Relaxed structures from a DFT study of a Ga dangling bond (backed by three N) near the interface of Si3N4 on the polar faces of GaN

They can include metastable forms and reference structures, such as a clean host or a free molecule. Learned potentials proposed many of the starting structures, and made any amorphous part.

A periodic cell (Ga75H20N146Si50, charge +1), relaxed in HSE06:
291
Lattice="11.4786 0 0 -0.4415 11.4701 0 -0.2932 -0.2245 23.9293" pbc="T T T"
H 7.23 10.3 0.024
N 10.161 1.232 0.444
N 0.028 6.63 0.539
N 9.184 4.405 0.684
N 6.992 1.965 0.824
N 3.839 2.713 0.842
N 0.762 3.566 0.836
N 6.13 4.98 0.765
N 2.165 8.857 0.84
N 10.537 9.635 0.79
N 4.303 11.088 0.779
N 1.685 0.432 0.868
N 3.054 5.774 0.89
N 8.303 7.356 0.928
N 5.263 8.077 0.902
N 7.413 10.401 1.011
Ga 8.739 2.499 1.248
Ga 10.132 7.839 1.347
Ga 9.228 10.971 1.312
Ga 0.401 1.681 1.359
Ga 5.689 3.174 1.41
Ga 10.95 4.875 1.412
Ga 4.752 6.26 1.416
Ga 1.778 7.028 1.364
Ga 0.838 10.181 1.393
Ga 6.527 0.269 1.451
Ga 3.376 0.901 1.455
Ga 2.581 4.08 1.467
Ga 7.845 5.56 1.456
Ga 3.916 9.337 1.494
Ga 6.998 8.613 1.56
N 0.351 1.739 3.342
N 8.795 2.503 3.271
N 10.964 4.83 3.336
N 10.102 7.842 3.312
N 9.215 10.935 3.296
N 6.529 0.191 3.408
N 3.474 0.944 3.412
N 5.649 3.258 3.375
N 2.567 3.996 3.414
N 7.873 5.546 3.379
N 4.814 6.313 3.389
N 1.687 7.086 3.354
N 3.908 9.362 3.417
N 0.81 10.12 3.37
N 7.001 8.608 3.465
Ga 7.011 1.994 3.948
Ga 1.679 0.449 3.98
Ga 10.086 1.233 3.985
Ga 3.898 2.73 4.029
Ga 0.797 3.509 3.991
Ga 9.209 4.265 3.977
Ga 6.101 5.027 4.017
Ga 3.021 5.803 3.973
Ga -0.056 6.598 4.012
Ga 8.348 7.33 4.013
Ga 2.119 8.856 4.015
Ga 10.523 9.642 3.969
Ga 7.454 10.422 4.002
Ga 5.228 8.079 4.054
Ga 4.341 11.153 4.057
N 7.004 1.983 5.929
N 9.211 4.27 5.933
N 3.018 5.799 5.947
N 10.519 9.639 5.933
N 1.684 0.451 5.969
N 10.084 1.216 5.954
N 3.897 2.734 5.992
N 0.803 3.508 5.952
N 6.112 5.027 5.963
N -0.071 6.577 5.963
N 8.338 7.337 5.959
N 5.225 8.087 5.992
N 2.126 8.865 5.967
N 7.451 10.406 5.959
N 4.339 11.153 6.012
Ga 6.564 0.204 6.584
Ga 3.442 0.957 6.618
Ga 0.367 1.731 6.601
Ga 8.759 2.489 6.577
Ga 5.675 3.239 6.58
Ga 2.569 4.021 6.587
Ga 10.973 4.785 6.585
Ga 7.88 5.547 6.56
Ga 4.78 6.291 6.594
Ga 1.707 7.076 6.586
Ga 10.096 7.869 6.595
Ga 7.001 8.618 6.573
Ga 3.89 9.355 6.598
Ga 0.8 10.135 6.596
Ga 9.211 10.904 6.604
N 8.751 2.493 8.536
N 5.667 3.232 8.544
N 10.987 4.783 8.542
N 7.875 5.557 8.502
N 4.784 6.275 8.548
N 1.712 7.078 8.534
N 10.101 7.892 8.549
N 6.992 8.621 8.524
N 3.888 9.335 8.545
N 6.556 0.189 8.555
N 3.442 0.952 8.62
N 0.369 1.729 8.582
N 2.57 4.014 8.559
N 0.802 10.122 8.573
N 9.21 10.9 8.573
Ga 9.201 4.295 9.124
Ga -0.06 6.592 9.134
Ga 8.329 7.344 9.118
Ga 5.235 8.064 9.136
Ga 4.351 11.102 9.125
Ga 1.647 0.418 9.207
Ga 10.07 1.221 9.186
Ga 6.993 1.974 9.182
Ga 3.902 2.773 9.175
Ga 0.824 3.511 9.233
Ga 6.128 5.013 9.157
Ga 3.009 5.798 9.197
Ga 2.126 8.846 9.211
Ga 7.443 10.387 9.19
Ga 10.533 9.661 9.277
N 8.337 7.367 11.034
N 10.055 1.234 11.13
N 9.195 4.333 11.051
N 6.134 4.967 11.115
N 3.003 5.788 11.147
N -0.063 6.626 11.056
N 5.243 8.032 11.076
N 4.304 11.057 11.106
N 1.669 0.396 11.228
N 6.991 1.958 11.153
N 3.897 2.737 11.201
N 0.826 3.519 11.236
N 2.141 8.823 11.172
N 7.416 10.392 11.17
N 10.547 9.73 11.317
Ga 3.45 0.918 11.407
Ga 6.489 0.171 11.739
Ga 8.775 2.561 11.697
Ga 10.954 4.863 11.652
Ga 7.87 5.614 11.72
Ga 4.795 6.239 11.711
Ga 10.083 7.881 11.732
Ga 6.996 8.574 11.705
Ga 0.331 1.715 11.843
Ga 5.683 3.208 11.792
Ga 1.667 7.04 11.816
Ga 3.921 9.241 11.755
Ga 2.584 4.057 11.941
Ga 9.125 10.99 11.862
Ga 0.913 10.068 12.017
H 0.234 1.493 13.384
N 8.953 2.942 13.548
N 6.086 0.105 13.576
N 10.8 5.192 13.585
N 8.085 5.763 13.634
N 5.018 6.093 13.605
N 9.992 7.806 13.627
N 6.983 8.271 13.593
N 1.395 7.13 13.737
N 4.061 8.671 13.74
N 2.961 4.267 13.804
N 9.024 -0.007 13.934
N 5.591 3.133 13.902
H -0.012 4.53 14.009
N 1.58 9.817 13.95
H 6.562 3.413 14.088
Si 9.161 4.566 14.081
H 4.26 9.601 14.134
Si 8.399 7.407 14.154
Si 5.499 7.6 14.199
Si -0.222 6.83 14.267
Si 4.556 4.653 14.377
H 0.472 2.652 14.471
Si 2.384 8.329 14.485
H 9.315 10.958 14.486
Si 6.961 11.186 14.628
Si 5.712 1.4 14.694
Si 8.885 1.711 14.717
N 0.57 3.403 15.154
N 7.327 1.378 15.343
Si 2.186 3.917 15.281
Si 0.912 10.593 15.254
N 1.557 0.8 15.5
N 9.217 4.313 15.745
N 10.691 10.653 15.669
N 3.385 2.746 15.845
N 4.689 0.499 15.918
N 10.143 1.836 15.9
N 5.696 7.647 15.906
N 8.468 7.854 15.856
N 6.583 10.173 15.919
N -0.391 6.782 16.012
N 4.702 4.842 16.1
Si 10.634 3.462 16.176
N 2.81 8.038 16.168
Si -0.067 0.804 16.286
Si 3.04 1.189 16.294
H 9.047 5.095 16.363
N 1.951 5.261 16.402
Si 7.039 8.587 16.441
Si 9.805 7.578 16.9
Si 4.381 7.93 16.902
N 1.294 10.019 16.888
Si 5.281 10.867 16.933
Si 4.538 3.353 16.999
H 6.455 2.097 17.115
Si 3.44 5.403 17.214
Si 0.494 5.754 17.158
Si -0.359 10.194 17.293
N 4.244 9.582 17.514
N 11.08 4.215 17.615
Si 2.513 9.16 17.603
N 5.695 2.375 17.737
H 6.817 6.048 17.843
N 2.589 1.365 17.928
N 10.302 8.914 17.93
N -0.128 0.311 18
N 9.405 6.427 18.09
N 4.063 6.706 18.106
N 6.842 0.125 18.178
N 3.493 4.009 18.206
N 7.082 8.776 18.15
H 2.049 0.623 18.343
N 0.607 6.752 18.585
H 8.733 2.147 18.718
Si 7.935 5.99 18.801
Si 7.371 10.367 18.882
Si 2.682 2.732 18.95
N 9.666 2.21 19.11
Si 10.07 3.892 19.053
Si 5.895 1.281 19.167
N 8.363 4.426 19.344
N 2.115 8.847 19.332
Si 10.376 0.685 19.417
Si 10.573 6.514 19.378
N 8.984 10.677 19.488
Si 10.111 9.298 19.634
Si 6.508 8.127 19.719
Si 4.282 6.279 19.83
Si 1.606 7.267 19.938
N 4.982 -0.074 19.956
N 1.317 3.032 19.978
N 3.845 2.28 20.105
N 10.941 4.979 20.076
N 5.43 4.901 20.179
N 7.502 6.86 20.246
N 2.569 5.864 20.271
N 9.897 7.776 20.314
N 4.901 7.927 20.27
N 6.647 9.754 20.318
N 6.411 2.478 20.375
Si 7.117 4.047 20.444
N 2.144 0.322 20.502
Si 1.134 4.661 20.618
N -0.022 9.891 20.579
Si 1.723 10.065 20.574
Si 3.778 0.724 20.804
Si 4.906 3.361 20.764
Si 4.787 9.737 20.804
N 10.996 0.935 21.136
Si 1.136 1.6 21.058
H -0.381 10.701 21.098
N 0.696 7.362 21.546
Si 8.695 7.372 21.469
H 0.15 8.22 21.496
N 3.144 9.889 21.667
Si 7.268 10.091 21.917
N 8.375 0.278 22.148
N 7.364 4.306 22.179
N 0.777 4.829 22.325
N 8.204 8.74 22.323
N 4.517 3.629 22.417
N 9.547 6.025 22.358
N 5.534 10.146 22.401
H 7.569 0.825 22.467
N 4.076 0.936 22.477
Si 9.81 1.256 22.503
N 1.678 2.299 22.543
N 10.124 3.031 22.524
H 5.485 6.116 22.567
Si -0.167 6.233 22.642
Si 8.972 4.396 22.839
Si 5.785 4.719 22.943
Si 3.428 2.402 23.05
Si 0.38 3.351 23.043
Si 4.056 10.826 22.957
H 1.927 8.635 23.749
H 10.176 9.394 23.7
H 7.959 7.289 23.848
H 5.009 7.906 23.813

A periodic cell (Ga75H20N146Si50, net moment 1 μB), relaxed in HSE06:
291
Lattice="11.4786 0 0 -0.4415 11.4701 0 -0.2932 -0.2245 23.9293" pbc="T T T"
H 7.236 10.303 0.022
N 10.161 1.231 0.442
N 0.03 6.629 0.537
N 9.184 4.405 0.682
N 6.994 1.965 0.815
N 3.84 2.713 0.836
N 0.763 3.566 0.832
N 6.132 4.98 0.761
N 2.166 8.857 0.836
N 10.538 9.635 0.789
N 4.304 11.088 0.774
N 1.686 0.432 0.857
N 3.056 5.776 0.882
N 8.305 7.357 0.927
N 5.265 8.078 0.899
N 7.416 10.401 1.009
Ga 8.739 2.499 1.252
Ga 9.23 10.971 1.317
Ga 6.53 0.27 1.45
Ga 0.403 1.681 1.359
Ga 5.691 3.173 1.409
Ga 10.952 4.874 1.413
Ga 4.753 6.26 1.417
Ga 1.78 7.029 1.366
Ga 10.135 7.839 1.35
Ga 0.84 10.182 1.393
Ga 3.376 0.901 1.452
Ga 2.583 4.082 1.465
Ga 7.846 5.561 1.456
Ga 3.917 9.337 1.493
Ga 7 8.613 1.562
N 0.353 1.741 3.336
N 8.797 2.504 3.269
N 10.966 4.831 3.334
N 10.105 7.844 3.312
N 9.218 10.937 3.297
N 6.532 0.193 3.402
N 3.475 0.946 3.403
N 5.652 3.26 3.369
N 2.569 3.998 3.407
N 7.874 5.548 3.377
N 4.815 6.314 3.386
N 1.69 7.087 3.352
N 3.909 9.362 3.412
N 0.813 10.121 3.365
N 7.002 8.61 3.465
Ga 1.681 0.45 3.983
Ga 10.09 1.235 3.991
Ga 7.011 1.994 3.955
Ga 3.9 2.732 4.027
Ga 0.801 3.508 3.996
Ga 9.21 4.266 3.98
Ga 6.102 5.027 4.021
Ga 3.023 5.804 3.979
Ga -0.053 6.599 4.016
Ga 8.35 7.332 4.017
Ga 2.121 8.859 4.021
Ga 10.528 9.645 3.976
Ga 7.455 10.425 4.008
Ga 5.228 8.081 4.058
Ga 4.343 11.155 4.056
N 7.005 1.984 5.928
N 9.213 4.272 5.932
N 3.02 5.801 5.946
N 10.525 9.643 5.935
N 1.686 0.454 5.957
N 10.09 1.22 5.954
N 3.9 2.739 5.977
N 0.807 3.508 5.951
N 6.113 5.029 5.962
N -0.068 6.579 5.962
N 8.341 7.34 5.958
N 5.225 8.091 5.992
N 2.129 8.87 5.968
N 7.452 10.41 5.959
N 4.341 11.155 5.999
Ga 6.558 0.206 6.597
Ga 3.444 0.961 6.62
Ga 0.377 1.729 6.618
Ga 8.761 2.49 6.584
Ga 5.671 3.239 6.591
Ga 2.575 4.019 6.598
Ga 10.977 4.785 6.59
Ga 7.882 5.549 6.565
Ga 4.782 6.295 6.599
Ga 1.711 7.08 6.592
Ga 10.101 7.874 6.601
Ga 7.002 8.621 6.578
Ga 3.893 9.366 6.611
Ga 0.806 10.146 6.615
Ga 9.213 10.908 6.61
N 8.756 2.494 8.537
N 5.664 3.231 8.544
N 10.989 4.786 8.542
N 7.877 5.56 8.502
N 4.786 6.283 8.547
N 1.715 7.081 8.534
N 6.994 8.623 8.522
N 3.89 9.35 8.549
N 6.547 0.191 8.559
N 3.444 0.96 8.575
N 0.385 1.726 8.589
N 2.576 4.012 8.558
N 10.106 7.898 8.55
N 0.813 10.14 8.584
N 9.211 10.905 8.571
Ga 9.203 4.296 9.128
Ga -0.056 6.596 9.138
Ga 8.331 7.349 9.121
Ga 5.232 8.076 9.141
Ga 10.084 1.224 9.191
Ga 6.991 1.975 9.187
Ga 3.894 2.742 9.218
Ga 0.832 3.51 9.238
Ga 6.125 5.011 9.159
Ga 3.012 5.794 9.2
Ga 2.131 8.853 9.218
Ga 7.439 10.394 9.19
Ga 4.318 11.134 9.174
Ga 1.701 0.436 9.271
Ga 10.544 9.674 9.281
N 8.341 7.371 11.036
N 10.059 1.239 11.131
N 9.197 4.335 11.053
N 6.14 4.975 11.111
N 3.003 5.796 11.146
N -0.062 6.629 11.058
N 5.245 8.036 11.078
N 4.286 11.075 11.11
N 1.7 0.415 11.244
N 6.992 1.958 11.155
N 3.894 2.751 11.181
N 0.827 3.524 11.235
N 2.142 8.825 11.176
N 7.425 10.391 11.162
N 10.55 9.733 11.314
Ga 6.471 0.158 11.719
Ga 8.773 2.56 11.696
Ga 10.96 4.862 11.65
Ga 7.87 5.616 11.716
Ga 4.796 6.242 11.707
Ga 10.088 7.889 11.731
Ga 6.996 8.581 11.703
Ga 3.928 9.271 11.745
Ga 0.352 1.705 11.842
Ga 5.664 3.207 11.778
Ga 1.672 7.046 11.815
Ga 3.477 0.942 11.888
Ga 2.603 4.046 11.926
Ga 9.127 10.996 11.855
Ga 0.927 10.099 12.001
H 0.206 1.516 13.386
N 8.95 2.945 13.549
N 6.107 0.038 13.559
N 10.798 5.193 13.585
N 8.085 5.766 13.632
N 5.019 6.092 13.604
N 9.992 7.808 13.629
N 6.982 8.272 13.595
N 1.397 7.124 13.739
N 4.056 8.67 13.741
N 2.954 4.279 13.802
N 9.03 -0.004 13.938
N 5.587 3.134 13.885
H -0.013 4.531 14.006
N 1.564 9.805 13.958
H 6.557 3.4 14.09
Si 9.159 4.567 14.077
Si 8.399 7.407 14.149
H 4.258 9.605 14.123
Si 5.495 7.602 14.193
Si -0.222 6.83 14.262
Si 4.555 4.645 14.364
H 0.463 2.654 14.462
Si 2.381 8.33 14.48
H 9.327 10.968 14.485
Si 5.655 1.359 14.616
Si 6.967 11.178 14.623
Si 8.861 1.712 14.712
N 0.563 3.397 15.155
N 7.288 1.373 15.306
Si 2.182 3.912 15.271
Si 0.904 10.592 15.253
N 1.537 0.799 15.506
N 9.213 4.318 15.743
N 10.682 10.648 15.676
N 3.374 2.743 15.845
N 4.673 0.478 15.903
N 10.12 1.835 15.906
N 5.694 7.645 15.904
N 8.467 7.851 15.856
N 6.591 10.172 15.925
N -0.391 6.781 16.012
N 4.703 4.833 16.095
Si 10.625 3.459 16.17
N 2.806 8.037 16.17
Si -0.083 0.803 16.281
Si 3.033 1.181 16.276
H 9.051 5.104 16.356
N 1.95 5.253 16.404
Si 7.038 8.584 16.436
Si 9.806 7.578 16.896
Si 4.378 7.927 16.898
N 1.291 10.022 16.893
Si 5.276 10.865 16.918
Si 4.535 3.342 16.986
H 6.425 2.06 17.078
Si 3.443 5.394 17.207
Si 0.493 5.749 17.154
Si -0.36 10.195 17.296
N 4.246 9.578 17.517
N 11.073 4.212 17.612
Si 2.513 9.16 17.596
N 5.69 2.358 17.723
H 6.813 6.049 17.843
N 2.596 1.356 17.921
N 10.303 8.911 17.933
N -0.136 0.311 18.002
N 9.403 6.428 18.09
N 4.063 6.699 18.102
N 6.845 0.119 18.174
N 3.499 4.003 18.205
N 7.084 8.768 18.15
H 2.052 0.613 18.332
N 0.605 6.746 18.585
H 8.741 2.142 18.686
Si 7.933 5.989 18.797
Si 2.68 2.725 18.939
Si 7.37 10.361 18.876
Si 10.066 3.889 19.049
N 9.657 2.207 19.116
Si 5.901 1.276 19.154
N 8.36 4.425 19.34
N 2.114 8.844 19.331
Si 10.371 0.683 19.417
Si 10.571 6.511 19.374
N 8.981 10.672 19.492
Si 10.111 9.295 19.633
Si 6.506 8.123 19.715
Si 4.279 6.276 19.822
Si 1.606 7.263 19.934
N 4.983 -0.072 19.953
N 1.31 3.028 19.968
N 3.828 2.285 20.114
N 10.936 4.976 20.074
N 5.43 4.901 20.176
N 7.501 6.858 20.246
N 2.567 5.86 20.269
N 9.898 7.773 20.315
N 4.899 7.923 20.268
N 6.644 9.751 20.314
N 6.404 2.478 20.365
Si 7.114 4.044 20.438
N 2.144 0.318 20.5
Si 1.131 4.656 20.611
N -0.022 9.888 20.581
Si 1.723 10.061 20.57
Si 3.777 0.726 20.799
Si 4.901 3.36 20.757
Si 4.787 9.737 20.799
N 10.995 0.933 21.136
Si 1.136 1.599 21.051
H -0.38 10.7 21.097
N 0.697 7.359 21.545
Si 8.694 7.37 21.467
H 0.152 8.218 21.495
N 3.144 9.886 21.664
Si 7.266 10.089 21.913
N 8.374 0.275 22.149
N 7.365 4.301 22.174
N 0.775 4.826 22.319
N 8.203 8.739 22.319
N 4.519 3.628 22.413
N 9.546 6.023 22.358
N 5.534 10.144 22.398
H 7.571 0.819 22.48
N 4.076 0.934 22.473
Si 9.811 1.254 22.503
N 1.678 2.299 22.536
N 10.123 3.029 22.523
H 5.488 6.113 22.563
Si -0.167 6.231 22.641
Si 8.971 4.393 22.837
Si 5.787 4.716 22.939
Si 3.429 2.401 23.044
Si 0.381 3.349 23.04
Si 4.056 10.825 22.954
H 1.928 8.634 23.745
H 10.175 9.394 23.699
H 7.962 7.29 23.848
H 5.013 7.905 23.811

A periodic cell (Ga75H20N146Si50, charge -1), relaxed in HSE06:
291
Lattice="11.4786 0 0 -0.4415 11.4701 0 -0.2932 -0.2245 23.9293" pbc="T T T"
H 7.271 10.3 0.019
N 10.165 1.232 0.447
N 0.03 6.631 0.538
N 9.185 4.404 0.679
N 7 1.964 0.814
N 3.843 2.716 0.83
N 0.765 3.568 0.833
N 6.138 4.98 0.752
N 2.17 8.858 0.839
N 10.543 9.638 0.793
N 4.309 11.086 0.772
N 1.69 0.434 0.861
N 3.06 5.778 0.883
N 8.311 7.36 0.928
N 5.27 8.079 0.899
N 7.425 10.403 1.009
Ga 8.744 2.5 1.254
Ga 9.237 10.975 1.325
Ga 6.534 0.269 1.446
Ga 0.408 1.683 1.362
Ga 5.696 3.174 1.404
Ga 10.953 4.876 1.412
Ga 4.76 6.26 1.413
Ga 1.783 7.03 1.367
Ga 10.139 7.842 1.354
Ga 0.846 10.185 1.4
Ga 3.383 0.903 1.45
Ga 2.587 4.083 1.464
Ga 7.85 5.563 1.453
Ga 3.922 9.339 1.496
Ga 7.004 8.617 1.563
N 0.362 1.745 3.34
N 8.805 2.507 3.272
N 10.973 4.835 3.335
N 10.113 7.85 3.316
N 9.227 10.941 3.304
N 6.54 0.196 3.4
N 3.484 0.95 3.403
N 5.66 3.263 3.366
N 2.576 4.002 3.407
N 7.881 5.552 3.375
N 4.823 6.318 3.384
N 1.697 7.093 3.354
N 3.916 9.366 3.414
N 0.821 10.126 3.37
N 7.009 8.616 3.466
Ga 1.691 0.455 3.993
Ga 10.1 1.241 4
Ga 7.018 1.998 3.96
Ga 3.909 2.735 4.032
Ga 0.809 3.512 4.003
Ga 9.217 4.271 3.984
Ga 6.109 5.031 4.023
Ga 3.031 5.807 3.983
Ga -0.046 6.603 4.021
Ga 8.357 7.337 4.021
Ga 2.128 8.864 4.03
Ga 10.538 9.65 3.987
Ga 7.462 10.431 4.015
Ga 5.236 8.085 4.063
Ga 4.351 11.16 4.062
N 7.016 1.989 5.93
N 9.224 4.278 5.932
N 3.03 5.807 5.947
N 10.538 9.652 5.943
N 1.699 0.461 5.964
N 10.104 1.227 5.96
N 3.912 2.744 5.979
N 0.818 3.512 5.957
N 6.124 5.034 5.962
N -0.058 6.586 5.964
N 8.351 7.348 5.959
N 5.235 8.099 5.994
N 2.138 8.88 5.977
N 7.462 10.418 5.962
N 4.353 11.163 6.002
Ga 6.568 0.213 6.613
Ga 3.457 0.967 6.636
Ga 0.392 1.733 6.638
Ga 8.772 2.495 6.593
Ga 5.682 3.244 6.603
Ga 2.588 4.024 6.61
Ga 10.988 4.791 6.597
Ga 7.893 5.556 6.57
Ga 4.793 6.301 6.605
Ga 1.722 7.088 6.6
Ga 10.111 7.883 6.611
Ga 7.012 8.629 6.587
Ga 3.904 9.376 6.624
Ga 0.818 10.158 6.638
Ga 9.223 10.915 6.622
N 8.773 2.501 8.539
N 5.678 3.237 8.549
N 11.003 4.796 8.543
N 7.89 5.569 8.501
N 4.8 6.291 8.547
N 1.728 7.093 8.537
N 7.006 8.633 8.525
N 6.559 0.201 8.568
N 3.461 0.967 8.584
N 0.406 1.727 8.607
N 2.592 4.018 8.563
N 10.119 7.913 8.555
N 3.903 9.363 8.559
N 0.827 10.159 8.607
N 9.222 10.914 8.575
Ga 9.215 4.304 9.137
Ga -0.045 6.607 9.145
Ga 8.344 7.359 9.131
Ga 5.244 8.085 9.15
Ga 10.099 1.23 9.211
Ga 7.008 1.985 9.208
Ga 3.911 2.745 9.246
Ga 6.139 5.016 9.169
Ga 3.025 5.802 9.205
Ga 2.144 8.864 9.233
Ga 7.452 10.405 9.21
Ga 4.332 11.148 9.207
Ga 1.734 0.451 9.321
Ga 0.845 3.518 9.25
Ga 10.553 9.692 9.307
N 8.353 7.382 11.039
N 10.082 1.244 11.138
N 9.211 4.348 11.052
N 6.156 4.983 11.109
N 3.015 5.807 11.144
N -0.05 6.645 11.058
N 5.254 8.043 11.08
N 4.298 11.091 11.135
N 7.019 1.968 11.163
N 3.911 2.75 11.19
N 0.838 3.536 11.237
N 2.155 8.838 11.185
N 7.438 10.399 11.169
N 1.756 0.439 11.305
N 10.558 9.757 11.329
Ga 6.496 0.165 11.747
Ga 8.801 2.569 11.723
Ga 10.97 4.876 11.658
Ga 7.882 5.625 11.727
Ga 4.812 6.245 11.711
Ga 10.098 7.909 11.737
Ga 7.005 8.592 11.716
Ga 5.69 3.214 11.819
Ga 1.684 7.055 11.82
Ga 3.944 9.282 11.754
Ga 0.364 1.718 11.861
Ga 2.62 4.051 11.92
Ga 9.118 11.023 11.932
Ga 3.525 0.969 12.008
Ga 0.935 10.112 12.018
H 0.237 1.527 13.402
N 6.084 0.087 13.576
N 9.056 2.958 13.55
N 10.817 5.224 13.58
N 8.108 5.769 13.635
N 5.021 6.079 13.602
N 9.998 7.827 13.632
N 6.978 8.236 13.586
N 1.405 7.137 13.739
N 4.061 8.665 13.743
N 5.478 3.067 13.831
N 2.963 4.282 13.788
N 8.997 0.03 13.904
H 0.007 4.56 14.003
N 1.56 9.813 13.969
Si 9.186 4.574 14.08
Si 8.402 7.412 14.147
H 4.286 9.585 14.147
Si 4.819 1.107 14.167
H 6.417 3.006 14.243
Si 5.498 7.583 14.19
Si 4.586 4.601 14.331
Si -0.215 6.848 14.261
H 0.47 2.674 14.458
Si 2.387 8.339 14.482
H 9.228 10.957 14.476
Si 7.336 -0.042 14.719
Si 8.909 1.75 14.758
N 0.579 3.443 15.121
Si 2.193 3.922 15.251
Si 0.875 10.58 15.264
N 1.48 0.789 15.516
N 7.448 1.459 15.465
N 9.264 4.344 15.744
N 10.656 10.622 15.704
N 4.477 0.339 15.824
N 3.332 2.695 15.824
N 8.462 7.883 15.849
N 10.192 1.87 15.932
N 5.69 7.643 15.901
N 6.507 10.201 15.865
N -0.382 6.803 16.015
N 4.712 4.777 16.069
Si 10.672 3.483 16.166
N 2.803 8.039 16.17
Si -0.103 0.779 16.305
Si 2.949 1.15 16.307
H 9.075 5.114 16.366
N 1.972 5.259 16.401
Si 7.018 8.636 16.393
H 6.366 1.953 16.946
Si 4.527 3.277 16.936
Si 9.794 7.587 16.889
Si 4.376 7.917 16.898
N 1.283 10.017 16.904
Si 5.209 10.851 16.863
Si 0.513 5.765 17.148
Si 3.476 5.359 17.189
Si -0.366 10.177 17.313
N 4.237 9.555 17.546
N 5.646 2.244 17.642
N -0.375 4.228 17.618
Si 2.509 9.153 17.596
H 6.808 6.042 17.83
N 2.545 1.35 17.948
N -0.141 0.285 18.027
N 10.298 8.898 17.953
N 9.398 6.428 18.079
N 4.078 6.671 18.088
N 7.08 8.769 18.123
N 6.817 0.08 18.15
N 3.516 3.963 18.178
H 1.982 0.624 18.363
H 8.831 2.13 18.515
N 0.605 6.749 18.59
Si 7.928 5.987 18.782
Si 2.663 2.728 18.94
Si 7.354 10.352 18.855
Si 10.075 3.889 19.038
Si 5.906 1.249 19.101
N 9.659 2.204 19.104
N 8.361 4.424 19.327
N 2.105 8.84 19.338
Si 10.358 0.676 19.42
Si 10.564 6.513 19.363
N 8.962 10.667 19.503
Si 10.097 9.293 19.643
Si 6.496 8.121 19.686
Si 4.278 6.271 19.81
N 4.969 -0.069 19.946
Si 1.602 7.26 19.937
N 1.286 3.031 19.966
N 3.779 2.298 20.146
N 10.925 4.981 20.077
N 5.426 4.898 20.17
N 7.493 6.859 20.23
N 6.38 2.474 20.309
N 2.564 5.853 20.265
N 9.894 7.765 20.32
N 4.892 7.919 20.254
N 6.632 9.745 20.301
Si 7.112 4.028 20.411
N 2.133 0.31 20.516
Si 1.119 4.657 20.608
N -0.034 9.881 20.598
Si 1.714 10.055 20.577
Si 4.893 3.356 20.737
Si 3.769 0.729 20.796
Si 4.779 9.737 20.784
Si 1.129 1.6 21.05
N 10.984 0.935 21.137
H -0.386 10.699 21.107
Si 8.681 7.364 21.457
H 0.15 8.217 21.498
N 0.695 7.357 21.552
N 3.14 9.877 21.667
Si 7.258 10.082 21.898
N 8.37 0.268 22.159
N 7.367 4.277 22.156
N 0.769 4.827 22.32
N 8.191 8.732 22.315
N 4.531 3.619 22.405
N 9.537 6.02 22.361
N 5.531 10.14 22.389
H 7.571 0.802 22.515
N 4.074 0.928 22.474
Si 9.807 1.25 22.502
N 1.675 2.3 22.536
N 10.123 3.026 22.526
H 5.506 6.106 22.552
Si -0.175 6.231 22.638
Si 8.969 4.387 22.829
Si 5.795 4.707 22.926
Si 4.055 10.818 22.947
Si 3.432 2.4 23.035
Si 0.38 3.349 23.04
H 1.931 8.638 23.748
H 10.183 9.399 23.704
H 7.97 7.297 23.848
H 5.019 7.913 23.811
